Relaxed structures: Im-3m Na(100) on Pm-3m TiTc(100)

5 cells of Na(100) on 9 of TiTc(100), with [012] along [010]; the film is strained by −1.0% and −1.0% in the plane and +1.7% along its normal. The learned potential PET-MAD placed the film on the substrate, for up to three pairs of terminations. DFT then relaxed up to 6 Å on each side of the interface, with the rest of the substrate held and the rest of the film rigid, and the same atoms of each slab alone.

The interface (Na30Tc36Ti36), relaxed in r2SCAN+rVV10:
102
Lattice="9.2641 0 0 0 9.2641 0 0 0 35.84" pbc="T T F"
Ti 0.009 3.086 6.513
Ti 3.097 3.086 6.513
Ti 6.185 3.086 6.513
Ti 0.009 6.174 6.513
Ti 3.097 6.174 6.513
Ti 6.185 6.174 6.513
Ti 0.009 9.262 6.513
Ti 3.097 9.262 6.513
Ti 6.185 9.262 6.513
Tc 1.55 1.543 7.8
Tc 4.639 1.543 7.8
Tc 7.727 1.543 7.8
Tc 1.55 4.631 7.8
Tc 4.639 4.631 7.8
Tc 7.727 4.631 7.8
Tc 1.55 7.719 7.8
Tc 4.639 7.719 7.8
Tc 7.727 7.719 7.8
Ti 0.005 0.001 9.437
Ti 3.093 0.001 9.437
Ti 6.181 0.001 9.437
Ti 0.005 3.089 9.437
Ti 3.093 3.089 9.437
Ti 6.181 3.089 9.437
Ti 0.005 6.177 9.437
Ti 3.093 6.177 9.437
Ti 6.181 6.177 9.437
Tc 1.547 1.544 10.929
Tc 4.635 1.544 10.929
Tc 7.723 1.544 10.929
Tc 1.547 4.632 10.929
Tc 4.635 4.632 10.929
Tc 7.723 4.632 10.929
Tc 1.547 7.72 10.929
Tc 4.635 7.72 10.929
Tc 7.723 7.72 10.929
Ti 9.251 0.015 12.449
Ti 3.108 3.072 12.448
Ti 3.121 6.181 12.423
Ti 9.236 6.172 12.422
Ti 3.124 0.007 12.493
Ti 6.179 0.008 12.539
Ti 6.177 3.079 12.542
Ti 9.233 3.08 12.488
Ti 6.177 6.176 12.527
Tc 1.51 4.621 13.943
Tc 1.581 7.732 13.948
Tc 1.547 1.543 13.982
Tc 4.653 1.541 14.136
Tc 7.704 1.548 14.128
Tc 4.663 4.618 14.061
Tc 7.688 4.625 14.113
Tc 4.665 7.726 14.115
Tc 7.693 7.733 14.058
Ti 3.05 6.144 15.312
Ti 0.036 6.202 15.31
Ti 2.978 3.124 15.379
Ti 0.115 9.23 15.382
Ti 0.002 3.107 15.583
Ti 3.088 9.246 15.601
Ti 6.115 3.093 15.688
Ti 6.173 6.176 15.697
Ti 6.247 9.261 15.663
Tc 8.302 1.123 17.127
Tc 1.538 1.562 17.089
Tc 4.05 1.997 17.144
Tc 8.331 5.076 17.148
Tc 4.103 4.593 17.198
Tc 1.584 4.887 17.184
Tc 4.016 7.254 17.153
Tc 1.486 7.447 17.178
Tc 8.253 7.746 17.19
Na 5.833 0.014 18.724
Na 6.553 3.099 18.867
Na 6.155 6.168 19.195
Na 2.713 9.213 19.338
Na 0.403 3.123 19.414
Na 3.016 6.09 19.947
Na 9.23 6.238 19.932
Na 8.806 0.141 20.124
Na 3.608 2.897 20.247
Na 5.359 8.709 21.855
Na 6.817 2.418 22.574
Na 2.222 0.002 22.914
Na 0.97 3.791 22.929
Na 4.58 5.469 23.05
Na 8.248 7.223 23.131
Na 9.164 0.921 25.139
Na 3.606 2.774 25.139
Na 7.311 4.627 25.139
Na 1.753 6.479 25.139
Na 5.458 8.332 25.139
Na 6.376 1.837 27.252
Na 0.818 3.69 27.252
Na 4.523 5.542 27.252
Na 8.229 7.395 27.252
Na 2.671 9.248 27.252
Na 9.156 0.913 29.396
Na 3.598 2.766 29.396
Na 7.303 4.619 29.396
Na 1.745 6.471 29.396
Na 5.451 8.324 29.396

The strained slab of Im-3m Na(100) alone (Na30), relaxed in r2SCAN+rVV10:
30
Lattice="9.2641 0 0 0 9.2641 0 0 0 24" pbc="T T F"
Na 6.407 1.834 6.687
Na 0.852 3.681 6.668
Na 4.558 5.535 6.68
Na 8.254 7.385 6.684
Na 2.702 9.238 6.675
Na 9.187 0.906 8.872
Na 3.618 2.753 8.866
Na 7.337 4.606 8.868
Na 1.775 6.464 8.862
Na 5.478 8.317 8.877
Na 6.408 1.834 10.969
Na 0.848 3.689 10.973
Na 4.558 5.535 10.965
Na 8.252 7.386 10.964
Na 2.7 9.236 10.97
Na 9.188 0.909 13.075
Na 3.63 2.761 13.075
Na 7.335 4.614 13.075
Na 1.777 6.467 13.075
Na 5.483 8.32 13.075
Na 6.4 1.824 15.188
Na 0.842 3.677 15.188
Na 4.548 5.53 15.188
Na 8.253 7.383 15.188
Na 2.695 9.236 15.188
Na 9.181 0.901 17.332
Na 3.622 2.753 17.332
Na 7.328 4.606 17.332
Na 1.769 6.459 17.332
Na 5.475 8.312 17.332

The interface (Na30Tc36Ti36), relaxed in r2SCAN+rVV10:
102
Lattice="9.2641 0 0 0 9.2641 0 0 0 38.4" pbc="T T F"
Tc 1.546 1.546 7.536
Tc 4.634 1.546 7.536
Tc 7.722 1.546 7.536
Tc 1.546 4.634 7.536
Tc 4.634 4.634 7.536
Tc 7.722 4.634 7.536
Tc 1.546 7.722 7.536
Tc 4.634 7.722 7.536
Tc 7.722 7.722 7.536
Ti 0.004 0.002 8.882
Ti 3.092 0.002 8.882
Ti 6.18 0.002 8.882
Ti 0.004 3.09 8.882
Ti 3.092 3.09 8.882
Ti 6.18 3.09 8.882
Ti 0.004 6.178 8.882
Ti 3.092 6.178 8.882
Ti 6.18 6.178 8.882
Tc 1.546 1.545 10.423
Tc 4.634 1.545 10.423
Tc 7.722 1.545 10.423
Tc 1.546 4.633 10.423
Tc 4.634 4.633 10.423
Tc 7.722 4.633 10.423
Tc 1.546 7.721 10.423
Tc 4.634 7.721 10.423
Tc 7.722 7.721 10.423
Ti 3.087 0 11.992
Ti 6.175 0 11.992
Ti 9.263 0 11.992
Ti 3.087 3.088 11.992
Ti 6.175 3.088 11.992
Ti 9.263 3.088 11.992
Ti 3.087 6.176 11.992
Ti 6.175 6.176 11.992
Ti 9.263 6.176 11.992
Tc 1.543 1.543 13.537
Tc 4.633 1.543 13.543
Tc 7.719 1.545 13.544
Tc 1.542 4.631 13.538
Tc 4.633 4.629 13.537
Tc 7.72 4.631 13.542
Tc 1.542 7.719 13.538
Tc 4.631 7.719 13.538
Tc 7.718 7.722 13.539
Ti 3.092 3.08 15.048
Ti 3.086 6.17 15.043
Ti 6.176 6.173 15.047
Ti 6.177 0.002 15.059
Ti 9.261 0.004 15.051
Ti 6.179 3.086 15.064
Ti 9.263 3.091 15.055
Ti 9.261 6.174 15.051
Ti 3.087 9.262 15.051
Tc 1.546 1.539 16.677
Tc 4.636 1.531 16.709
Tc 7.72 1.547 16.707
Tc 1.549 4.628 16.686
Tc 4.632 4.625 16.676
Tc 7.717 4.637 16.708
Tc 1.539 7.72 16.685
Tc 4.628 7.718 16.679
Tc 7.717 7.724 16.68
Ti 9.252 0.021 18.027
Ti 0.029 3.107 18.017
Ti 3.114 3.05 18.012
Ti 6.166 3.093 18.048
Ti 0.006 6.194 18.014
Ti 3.088 6.161 18.011
Ti 6.135 6.205 18.008
Ti 3.062 9.229 18.023
Ti 6.2 9.238 18.051
Na 7.599 4.997 20.506
Na 4.518 1.181 20.63
Na 8.006 1.765 20.709
Na 1.928 4.416 20.687
Na 1.308 7.821 20.729
Na 4.438 6.935 21.122
Na 7.411 8.143 21.803
Na 1.659 1.539 22.403
Na 5.263 3.681 22.419
Na 9.079 4.941 23.241
Na 4.529 0.341 24.303
Na 7.974 1.981 24.455
Na 0.92 7.93 24.486
Na 6.208 6.182 24.628
Na 2.757 4.217 24.658
Na 1.705 1.369 26.635
Na 5.411 3.221 26.635
Na 9.117 5.074 26.635
Na 3.558 6.927 26.635
Na 7.264 8.78 26.635
Na 4.476 0.431 28.748
Na 8.181 2.284 28.748
Na 2.623 4.137 28.748
Na 6.329 5.99 28.748
Na 0.77 7.843 28.748
Na 1.698 1.361 30.892
Na 5.403 3.213 30.892
Na 9.109 5.066 30.892
Na 3.55 6.919 30.892
Na 7.256 8.772 30.892
